Relaxed structures: V(110) on Hf-ended SrHfO3(010) (orthorhombic perovskite structure)

The metal film is strained to fit the substrate, and the learned potential PET-MAD placed it. DFT then relaxed the substrate's upper half and the film's two nearest planes, with the rest of the film rigid.

The substrate's slab alone (12 Hf, 36 O and 12 Sr atoms), relaxed in r2SCAN+rVV10:
60
Lattice="0 5.781 0 -17.2612 0 0 0 0 25.7897" pbc="T T F"
O -14.002 0.15 5.5
O -8.248 0.15 5.5
O -2.494 0.15 5.5
O -11.89 3.041 5.5
O -6.136 3.041 5.5
O -0.383 3.041 5.5
Sr -14.285 2.668 5.641
Sr -8.531 2.668 5.641
Sr -2.777 2.668 5.641
Sr -11.607 5.559 5.641
Sr -5.853 5.559 5.641
Sr -0.099 5.559 5.641
O -16.049 1.206 7.228
O -10.296 1.206 7.228
O -4.542 1.206 7.228
O -15.596 4.096 7.228
O -9.842 4.096 7.228
O -4.088 4.096 7.228
Hf -17.254 2.865 7.483
Hf -11.5 2.865 7.483
Hf -5.747 2.865 7.483
Hf -14.391 5.756 7.483
Hf -8.637 5.756 7.483
Hf -2.884 5.756 7.483
O -13.134 1.633 7.822
O -7.38 1.633 7.822
O -1.626 1.633 7.822
O -12.758 4.524 7.822
O -7.004 4.524 7.822
O -1.251 4.524 7.822
O -16.877 2.862 9.562
O -11.123 2.862 9.562
O -5.369 2.862 9.562
O -14.772 5.752 9.561
O -9.018 5.752 9.561
O -3.264 5.752 9.561
Sr -11.567 0.103 9.686
Sr -5.814 0.103 9.686
Sr -0.06 0.103 9.686
Sr -14.328 2.993 9.685
Sr -8.574 2.993 9.685
Sr -2.82 2.993 9.685
O -12.995 1.512 11.303
O -7.241 1.512 11.303
O -1.488 1.512 11.303
O -12.904 4.402 11.305
O -7.15 4.402 11.305
O -1.397 4.402 11.305
Hf -14.447 0.033 11.493
Hf -8.694 0.033 11.493
Hf -2.94 0.033 11.493
Hf -17.204 2.924 11.493
Hf -11.45 2.924 11.493
Hf -5.697 2.924 11.493
O -15.897 1.398 11.79
O -10.144 1.398 11.79
O -4.39 1.398 11.79
O -15.757 4.29 11.788
O -10.003 4.29 11.788
O -4.249 4.29 11.788

The strained film alone (64 V atoms), relaxed in r2SCAN+rVV10:
64
Lattice="0 5.781 0 -17.2612 0 0 0 0 25.7897" pbc="T T F"
V -15.446 0.79 14.138
V -11.13 0.79 14.137
V -6.815 0.79 14.137
V -2.5 0.79 14.137
V -13.288 2.235 14.137
V -8.973 2.235 14.137
V -4.657 2.235 14.137
V -0.342 2.235 14.137
V -15.446 3.68 14.137
V -11.13 3.68 14.137
V -6.815 3.68 14.137
V -2.5 3.68 14.137
V -13.288 5.126 14.137
V -8.973 5.126 14.137
V -4.657 5.126 14.137
V -0.342 5.126 14.137
V -13.289 0.791 16.115
V -8.973 0.791 16.114
V -4.658 0.791 16.115
V -0.343 0.791 16.114
V -15.446 2.236 16.114
V -11.131 2.236 16.115
V -6.816 2.236 16.114
V -2.5 2.236 16.114
V -13.289 3.681 16.114
V -8.973 3.681 16.114
V -4.658 3.681 16.115
V -0.343 3.681 16.115
V -15.446 5.127 16.114
V -11.131 5.127 16.114
V -6.816 5.127 16.115
V -2.5 5.127 16.114
V -15.445 0.792 18.203
V -11.13 0.792 18.203
V -6.814 0.792 18.203
V -2.499 0.792 18.203
V -13.287 2.237 18.203
V -8.972 2.237 18.203
V -4.657 2.237 18.203
V -0.341 2.237 18.203
V -15.445 3.682 18.203
V -11.13 3.682 18.203
V -6.814 3.682 18.203
V -2.499 3.682 18.203
V -13.287 5.128 18.203
V -8.972 5.128 18.203
V -4.657 5.128 18.203
V -0.341 5.128 18.203
V -13.287 0.792 20.307
V -8.972 0.792 20.307
V -4.657 0.792 20.307
V -0.342 0.792 20.307
V -15.445 2.237 20.307
V -11.13 2.237 20.307
V -6.814 2.237 20.307
V -2.499 2.237 20.307
V -13.287 3.682 20.307
V -8.972 3.682 20.307
V -4.657 3.682 20.307
V -0.342 3.682 20.307
V -15.445 5.128 20.307
V -11.13 5.128 20.307
V -6.814 5.128 20.307
V -2.499 5.128 20.307
